Relaxed structures: Pm-3m TbMg(110) on F-43m CdSe(110)

4 cells of TbMg(110) on 3 of CdSe(110), with [001] along [1-1-2]; the film is strained by −1.2% and −1.2% in the plane and +0.6% along its normal. The learned potential PET-MAD placed the film on the substrate, for up to three pairs of terminations. DFT then relaxed up to 6 Å on each side of the interface, with the rest of the substrate held and the rest of the film rigid, and the same atoms of each slab alone.

The interface (33 Cd, 20 Mg, 33 Se and 20 Tb atoms), relaxed in r2SCAN+rVV10:
106
Lattice="4.3211 6.1109 0 -8.6421 6.1109 0 0 0 48" pbc="T T F"
Se -2.155 1.693 6.517
Se -6.476 7.804 6.517
Se -2.155 7.804 6.517
Cd 0.005 0.479 7.249
Cd -4.316 6.59 7.249
Cd 0.005 6.59 7.249
Cd -2.156 3.071 8.742
Cd 2.165 3.071 8.742
Cd -2.156 9.182 8.742
Se -4.318 4.598 8.912
Se 0.003 4.598 8.912
Se -4.318 10.708 8.912
Se -2.156 1.574 10.979
Se -6.477 7.685 10.979
Se -2.156 7.685 10.979
Cd 0.005 0.041 11.068
Cd -4.316 6.152 11.068
Cd 0.005 6.152 11.068
Cd -2.16 3.055 13.174
Cd 2.16 3.055 13.174
Se -4.321 4.583 13.174
Se 0 4.583 13.174
Cd -2.16 9.166 13.174
Se -4.321 10.694 13.174
Cd 0 0 15.334
Se -2.161 1.528 15.334
Cd -4.321 6.111 15.334
Cd 0 6.111 15.334
Se -6.482 7.639 15.334
Se -2.161 7.639 15.334
Cd -2.16 3.055 17.495
Cd 2.16 3.055 17.495
Se -4.321 4.583 17.495
Se 0 4.583 17.495
Cd -2.16 9.166 17.495
Se -4.321 10.694 17.495
Cd 0 0 19.655
Se -2.16 1.528 19.655
Cd -4.321 6.111 19.655
Cd 0 6.111 19.655
Se -6.482 7.639 19.655
Se -2.161 7.639 19.655
Cd -2.16 3.055 21.816
Cd 2.16 3.055 21.816
Se -4.321 4.583 21.816
Se 0 4.583 21.816
Cd -2.16 9.166 21.816
Se -4.321 10.694 21.816
Cd -4.402 6.176 23.909
Cd 0.049 6.232 23.865
Se -2.094 1.59 24.013
Cd -8.622 6.119 23.959
Se -2.201 7.617 23.977
Se -6.509 7.72 24.069
Se -4.399 4.411 25.867
Se 0.117 4.723 25.995
Cd -2.048 3.251 26.08
Se -4.298 10.758 26.135
Cd -2.28 9.043 26.197
Cd -6.447 9.184 26.309
Cd 0.486 5.95 28.314
Cd -4.706 5.102 28.352
Cd 3.549 5.83 28.388
Se -1.808 2.795 28.718
Se -2.574 8.07 28.679
Se -6.487 8.48 28.971
Tb 0.083 3.804 30.605
Mg -1.176 6.816 30.614
Mg -3.139 4.069 30.682
Mg -7.663 6.771 30.676
Tb -4.429 7.091 30.66
Mg -5.326 10.213 30.719
Tb 1.993 7.049 30.783
Tb -2.01 9.907 30.763
Mg -1.046 2.415 33.346
Tb -2.134 5.458 33.331
Mg 1.093 5.401 33.37
Mg -5.37 5.478 33.377
Tb -6.463 8.509 33.432
Mg -3.243 8.482 33.37
Tb 0.008 8.5 33.365
Tb -4.283 11.555 33.392
Mg -3.227 3.921 36.06
Tb 0.014 3.921 36.06
Mg -7.548 6.976 36.06
Tb -4.307 6.976 36.06
Mg -1.067 6.976 36.06
Tb 2.174 6.976 36.06
Mg -5.388 10.032 36.06
Tb -2.147 10.032 36.06
Mg -1.061 2.389 38.702
Mg -5.382 5.445 38.702
Mg 1.1 5.445 38.702
Mg -3.222 8.5 38.702
Tb -2.144 5.444 38.797
Tb -6.465 8.499 38.797
Tb 0.017 8.499 38.797
Tb -4.304 11.555 38.797
Tb 0.024 3.914 41.327
Tb -4.297 6.969 41.327
Tb 2.185 6.969 41.327
Tb -2.136 10.025 41.327
Mg -3.213 3.915 41.489
Mg -7.534 6.97 41.489
Mg -1.053 6.97 41.489
Mg -5.374 10.025 41.489

The strained slab of Pm-3m TbMg(110) alone (20 Mg and 20 Tb atoms), relaxed in r2SCAN+rVV10:
40
Lattice="4.3211 6.1109 0 -8.6421 6.1109 0 0 0 24" pbc="T T F"
Mg -3.246 3.949 6.424
Mg -7.567 7.004 6.424
Mg -1.085 7.004 6.424
Mg -5.406 10.059 6.424
Tb -0.005 3.948 6.812
Tb -4.326 7.004 6.812
Tb 2.156 7.004 6.812
Tb -2.165 10.059 6.812
Tb -2.166 5.476 9.178
Tb -6.487 8.532 9.178
Tb -0.005 8.532 9.178
Tb -4.326 11.587 9.178
Mg -1.085 2.421 9.402
Mg -5.407 5.476 9.402
Mg 1.075 5.476 9.402
Mg -3.246 8.532 9.402
Mg -3.249 3.951 12.003
Tb -0.009 3.951 12.003
Mg -7.571 7.007 12.003
Tb -4.33 7.006 12.003
Mg -1.089 7.006 12.003
Tb 2.152 7.006 12.003
Mg -5.41 10.062 12.003
Tb -2.169 10.062 12.003
Mg -1.083 2.42 14.645
Mg -5.404 5.475 14.645
Mg 1.077 5.475 14.645
Mg -3.244 8.531 14.645
Tb -2.166 5.474 14.739
Tb -6.487 8.53 14.739
Tb -0.006 8.53 14.739
Tb -4.327 11.585 14.739
Tb 0.002 3.944 17.269
Tb -4.319 7 17.269
Tb 2.163 7 17.269
Tb -2.159 10.055 17.269
Mg -3.236 3.945 17.431
Mg -7.557 7 17.431
Mg -1.075 7 17.431
Mg -5.396 10.056 17.431
